Relaxed point defects in AuNa3Al4Si8O24 (P2)

Each is one defect in a periodic cell, named by the atoms that it adds and removes. Nearby atoms may have rearranged, and its site needn't be the most stable one. Unless it was free, the lattice is the bulk crystal's, which may come from another functional.

Au in place of one O atom (Al8Au3Na6O47Si16, charge -4, atomic moments summing to 0.6 μB), loosely relaxed in r2SCAN:
80
Lattice="9.4653 0 -0.0208 1.5805 8.6225 -5.0097 -1.5805 8.6225 5.0097" pbc="T T T"
O 9.798 9.184 -4.324
O 4.498 8.686 -3.806
O 7.37 8.508 -3.689
O 2.135 7.843 -3.123
O 6.861 6.244 -2.891
Si 3.728 7.835 -2.674
Na 5.752 10.312 -2.657
Al 5.52 5.017 -2.582
O 2.277 10.51 -2.559
Na 0.84 5.929 -2.523
Al 0.99 9.177 -2.507
O 4.344 6.409 -2.336
Si 2.774 12.009 -2.334
Si 7.55 7.547 -2.235
O 9.173 7.905 -2.024
O 4.247 3.615 -1.942
O 4.34 12.218 -1.878
Au 8.647 10.724 -1.766
O 8.529 4.638 -1.661
O 8.46 13.46 -1.39
O 1.772 4.203 -1.334
O 6.511 8.517 -1.343
O 1.845 12.833 -1.266
O 3.836 8.572 -1.196
O 5.992 4.8 -0.787
O 1.418 8.874 -0.675
O 5.932 13.606 -0.65
O 7.921 6.687 -0.575
Si 2.666 1.006 -0.289
Si 7.591 5.066 -0.309
O 6.151 10.83 -0.282
O 1.411 15.162 -0.323
Si 7.493 13.827 -0.165
O 5.784 2.066 -0.143
Al 4.649 3.512 -0.056
O 1.124 6.371 -0.116
Na 4.935 6.789 -0.061
Al 9.453 7.766 -0.104
Si 2.88 9.307 -0.091
Al 4.78 12.057 -0.04
Al 0.015 16.345 0.004
Si 1.862 4.97 0.076
Si 6.708 9.363 0.053
Si 1.902 13.704 0.146
Na 4.581 15.538 0.091
Si 6.616 0.735 0.221
O 3.508 10.746 0.184
O 8.037 15.25 0.332
O 3.28 2.367 0.375
O 3.432 5.06 0.529
Au 0.485 10.987 0.543
Au 8.291 2.989 0.572
O 3.484 13.466 0.583
O 8.161 8.944 0.69
O 7.675 12.784 1.049
O 5.706 8.702 1.192
O 1.09 4.262 1.316
O 7.24 5.501 1.31
O 2.967 8.503 1.348
O 1.033 13.476 1.483
O 5.122 3.936 1.771
O 5.201 12.159 1.802
O 0.453 7.967 1.922
Si 6.748 4.134 2.121
Si 6.798 12.106 2.237
O 5.031 6.521 2.308
Al 3.843 5.164 2.469
Na -0.493 6.03 2.543
Si 1.988 7.809 2.466
Na 3.908 10.339 2.542
Si 1.086 12.017 2.493
Si 5.834 7.855 2.599
Al -0.8 9.375 2.604
O 7.349 10.645 2.569
O 2.427 6.3 2.768
O 7.387 7.893 3.106
O 0.718 10.456 3.169
O 4.99 8.638 3.748
O 2.16 8.616 3.871
O -0.487 9.095 4.494

Au in place of one Na atom (Al8Au3Na5O48Si16, charge +1, atomic moments summing to 1 μB), loosely relaxed in r2SCAN:
80
Lattice="9.4653 0 -0.0208 1.5805 8.6225 -5.0097 -1.5805 8.6225 5.0097" pbc="T T T"
O 9.801 9.174 -4.397
O 7.303 8.639 -3.814
O 4.531 8.529 -3.739
O 2.027 7.962 -3.101
O 6.886 6.353 -2.696
O 2.15 10.678 -2.691
Si 8.302 12.133 -2.667
Si 3.577 7.88 -2.598
Al 5.557 5.088 -2.519
Na 10.248 6.038 -2.529
Al 10.236 9.401 -2.52
Na 5.515 10.351 -2.521
Si 7.463 7.815 -2.402
O 8.853 10.654 -2.391
Si 2.73 12.146 -2.378
O 4.197 6.434 -2.147
O 4.304 3.661 -1.887
O 9.023 7.963 -1.91
O 4.292 12.277 -1.893
O 1.802 4.288 -1.295
O 8.481 4.422 -1.292
O 6.542 8.618 -1.315
O 3.748 8.808 -1.255
O 1.817 12.923 -1.281
O 8.439 13.067 -1.315
O 5.994 4.863 -0.651
O 5.961 13.624 -0.668
O 1.245 9.206 -0.64
O 6.127 10.932 -0.252
O 6.108 2.218 -0.231
O 1.381 6.571 -0.214
O 1.375 15.198 -0.203
Si 2.799 0.76 -0.128
Si 7.545 5.107 -0.14
Si 2.78 9.472 -0.106
Si 7.515 13.75 -0.149
Au 9.466 2.525 -0.027
Al 4.733 3.422 -0.015
Au 4.733 6.768 -0.014
Al 9.466 7.783 -0.025
Au 9.466 11.221 -0.027
Al 4.733 12.125 -0.014
Na 4.733 15.515 -0.013
Al 9.465 16.396 -0.024
Si 6.667 0.759 0.099
Si 1.921 5.108 0.111
Si 6.686 9.471 0.077
Si 1.951 13.75 0.121
O 3.358 2.218 0.203
O 8.085 6.57 0.184
O 3.338 10.932 0.224
O 8.09 15.198 0.176
O 3.473 4.864 0.622
O 8.221 9.205 0.611
O 3.505 13.625 0.64
O 5.718 8.806 1.226
O 7.664 4.287 1.266
O 0.986 4.424 1.263
O 2.924 8.619 1.286
O 7.649 12.921 1.252
O 1.026 13.065 1.285
O 5.161 3.661 1.858
O 0.443 7.962 1.881
O 5.174 12.277 1.864
O 5.269 6.433 2.119
Si 6.736 12.145 2.349
Si 2.003 7.816 2.374
O 0.612 10.654 2.362
Al 3.908 5.088 2.491
Na -0.782 6.038 2.502
Al -0.77 9.4 2.491
Na 3.952 10.351 2.493
Si 5.889 7.879 2.569
Si 1.164 12.133 2.637
O 2.581 6.354 2.668
O 7.314 10.676 2.661
O 7.439 7.962 3.073
O 4.935 8.528 3.71
O 2.163 8.639 3.785
O -0.335 9.175 4.369
